Relaxed structures: Fm-3m Au(111) on P-3m1 MgCl2(0001)

13 cells of Au(111) on 9 of MgCl2(0001), with [4-1-3] along [11-20]; the film is strained by +3.5% and +3.5% in the plane and −4.5% along its normal. The learned potential PET-MAD placed the film on the substrate, for up to three pairs of terminations. DFT then relaxed up to 6 Å on each side of the interface, with the rest of the substrate held and the rest of the film rigid, and the same atoms of each slab alone.

The interface (Au65Cl72Mg36), relaxed in r2SCAN+rVV10:
173
Lattice="10.8443 0 0 -5.4222 9.3914 0 0 0 46.08" pbc="T T F"
Cl 1.804 1.04 6.787
Cl 5.419 1.04 6.787
Cl 9.033 1.04 6.787
Cl -0.004 4.17 6.787
Cl 3.611 4.17 6.787
Cl 7.226 4.17 6.787
Cl -1.811 7.301 6.787
Cl 1.804 7.301 6.787
Cl 5.419 7.301 6.787
Mg 1.801 3.126 8.165
Mg 5.416 3.126 8.165
Mg 9.03 3.126 8.165
Mg -0.006 6.256 8.165
Mg 3.608 6.256 8.165
Mg 7.223 6.256 8.165
Mg -1.814 9.387 8.165
Mg 1.801 9.387 8.165
Mg 5.416 9.387 8.165
Cl -0.005 2.082 9.53
Cl 3.61 2.082 9.53
Cl 7.225 2.082 9.53
Cl -1.812 5.213 9.53
Cl 1.803 5.213 9.53
Cl 5.417 5.213 9.53
Cl -3.62 8.343 9.53
Cl -0.005 8.343 9.53
Cl 3.61 8.343 9.53
Cl 1.807 1.044 12.623
Cl 5.422 1.044 12.623
Cl 9.037 1.044 12.623
Cl 0 4.174 12.623
Cl 3.615 4.174 12.623
Cl 7.229 4.174 12.623
Cl -1.807 7.304 12.623
Cl 1.807 7.304 12.623
Cl 5.422 7.304 12.623
Mg 0 0 13.989
Mg 3.615 0 13.989
Mg 7.229 0 13.989
Mg -1.807 3.131 13.989
Mg 1.807 3.131 13.989
Mg 5.422 3.131 13.989
Mg -3.615 6.261 13.989
Mg 0 6.261 13.989
Mg 3.615 6.261 13.989
Cl 0 2.087 15.356
Cl 3.615 2.087 15.356
Cl 7.229 2.087 15.356
Cl -1.807 5.218 15.356
Cl 1.807 5.218 15.356
Cl 5.422 5.218 15.356
Cl -3.615 8.348 15.356
Cl 0 8.348 15.356
Cl 3.615 8.348 15.356
Cl 1.807 1.044 18.468
Cl 5.422 1.044 18.468
Cl 9.037 1.044 18.468
Cl 0 4.174 18.468
Cl 3.615 4.174 18.468
Cl 7.229 4.174 18.468
Cl -1.807 7.304 18.468
Cl 1.807 7.304 18.468
Cl 5.422 7.304 18.468
Mg 0 0 19.834
Mg 3.615 0 19.834
Mg 7.229 0 19.834
Mg -1.807 3.131 19.834
Mg 1.807 3.131 19.834
Mg 5.422 3.131 19.834
Mg -3.615 6.261 19.834
Mg 0 6.261 19.834
Mg 3.615 6.261 19.834
Cl 0 2.087 21.2
Cl 3.615 2.087 21.2
Cl 7.229 2.087 21.2
Cl -1.807 5.218 21.2
Cl 1.807 5.218 21.2
Cl 5.422 5.218 21.2
Cl -3.615 8.348 21.2
Cl 0 8.348 21.2
Cl 3.615 8.348 21.2
Cl 1.811 1.043 24.256
Cl 5.426 1.041 24.256
Cl 9.042 1.041 24.255
Cl 0.003 4.173 24.255
Cl 3.617 4.173 24.255
Cl 7.232 4.171 24.255
Cl -1.805 7.302 24.255
Cl 1.812 7.303 24.255
Cl 5.425 7.302 24.255
Mg -1.804 3.128 25.623
Mg 1.811 3.13 25.625
Mg 5.425 3.128 25.625
Mg -3.612 6.259 25.624
Mg 0.004 6.261 25.624
Mg 3.619 6.259 25.626
Mg -5.417 9.389 25.625
Mg -1.804 9.389 25.627
Mg 1.812 9.389 25.625
Cl 0.003 2.088 26.994
Cl 3.619 2.086 26.993
Cl 7.236 2.083 26.994
Cl -1.806 5.213 26.993
Cl 1.808 5.217 26.992
Cl 5.427 5.213 26.991
Cl -3.612 8.347 26.994
Cl 0.004 8.345 26.993
Cl 3.621 8.348 26.992
Au 1.971 0.399 30.233
Au 4.893 1.107 30.234
Au 7.813 1.826 30.229
Au -0.116 2.566 30.228
Au 2.804 3.286 30.233
Au 5.718 3.995 30.232
Au -2.214 4.724 30.228
Au 0.711 5.454 30.231
Au 3.637 6.168 30.234
Au 6.55 6.891 30.233
Au -1.377 7.615 30.233
Au 1.556 8.332 30.233
Au 4.48 9.058 30.231
Au 8.237 0.144 32.483
Au 0.311 0.867 32.483
Au 3.231 1.587 32.485
Au 6.152 2.309 32.484
Au 9.07 3.033 32.48
Au 1.144 3.754 32.482
Au 4.065 4.476 32.487
Au 6.984 5.199 32.484
Au -0.942 5.921 32.483
Au 1.978 6.644 32.486
Au 4.899 7.367 32.487
Au -3.027 8.09 32.485
Au -0.106 8.81 32.485
Au 6.597 0.639 34.72
Au 9.517 1.362 34.72
Au 1.592 2.084 34.72
Au 4.511 2.807 34.72
Au 7.431 3.529 34.72
Au -0.493 4.252 34.72
Au 2.426 4.974 34.72
Au 5.346 5.696 34.72
Au -2.579 6.419 34.72
Au 0.341 7.141 34.72
Au 3.26 7.864 34.72
Au -4.664 8.586 34.72
Au -1.745 9.308 34.72
Au 2.012 0.397 36.982
Au 4.932 1.12 36.982
Au 7.852 1.842 36.982
Au -0.073 2.564 36.982
Au 2.846 3.287 36.982
Au 5.766 4.009 36.982
Au -2.159 4.732 36.982
Au 0.761 5.454 36.982
Au 3.681 6.177 36.982
Au 6.6 6.899 36.982
Au -1.324 7.621 36.982
Au 1.595 8.344 36.982
Au 4.515 9.066 36.982
Au 8.269 0.157 39.287
Au 0.345 0.88 39.287
Au 3.264 1.602 39.287
Au 6.184 2.325 39.287
Au -1.741 3.047 39.287
Au 1.179 3.769 39.287
Au 4.098 4.492 39.287
Au 7.018 5.214 39.287
Au -0.907 5.937 39.287
Au 2.013 6.659 39.287
Au 4.933 7.381 39.287
Au -2.992 8.104 39.287
Au -0.072 8.826 39.287

The strained slab of Fm-3m Au(111) alone (Au65), relaxed in r2SCAN+rVV10:
65
Lattice="10.8443 0 0 -5.4222 9.3914 0 0 0 22.4" pbc="T T F"
Au 1.95 0.386 6.707
Au 4.87 1.109 6.707
Au 7.789 1.831 6.707
Au -0.136 2.554 6.707
Au 2.784 3.276 6.707
Au 5.704 3.998 6.707
Au -2.221 4.721 6.707
Au 0.699 5.443 6.707
Au 3.618 6.165 6.707
Au 6.538 6.888 6.707
Au -1.387 7.61 6.707
Au 1.533 8.333 6.707
Au 4.452 9.055 6.707
Au 8.21 0.138 8.961
Au 0.286 0.861 8.961
Au 3.205 1.583 8.961
Au 6.125 2.305 8.961
Au 9.044 3.028 8.961
Au 1.12 3.75 8.961
Au 4.04 4.473 8.961
Au 6.959 5.195 8.961
Au -0.966 5.918 8.961
Au 1.954 6.64 8.961
Au 4.874 7.362 8.961
Au -3.051 8.085 8.961
Au -0.131 8.807 8.961
Au 6.562 0.633 11.198
Au 9.481 1.355 11.198
Au 1.557 2.078 11.198
Au 4.476 2.8 11.198
Au 7.396 3.523 11.198
Au -0.529 4.245 11.198
Au 2.391 4.967 11.198
Au 5.311 5.69 11.198
Au -2.614 6.412 11.198
Au 0.305 7.135 11.198
Au 3.225 7.857 11.198
Au -4.7 8.579 11.198
Au -1.78 9.302 11.198
Au 1.977 0.391 13.46
Au 4.897 1.113 13.46
Au 7.816 1.836 13.46
Au -0.108 2.558 13.46
Au 2.811 3.28 13.46
Au 5.731 4.003 13.46
Au -2.194 4.725 13.46
Au 0.726 5.448 13.46
Au 3.645 6.17 13.46
Au 6.565 6.893 13.46
Au -1.359 7.615 13.46
Au 1.56 8.337 13.46
Au 4.48 9.06 13.46
Au 8.234 0.151 15.765
Au 0.309 0.873 15.765
Au 3.229 1.596 15.765
Au 6.149 2.318 15.765
Au 9.068 3.04 15.765
Au 1.144 3.763 15.765
Au 4.063 4.485 15.765
Au 6.983 5.208 15.765
Au -0.942 5.93 15.765
Au 1.978 6.652 15.765
Au 4.897 7.375 15.765
Au -3.027 8.097 15.765
Au -0.108 8.82 15.765
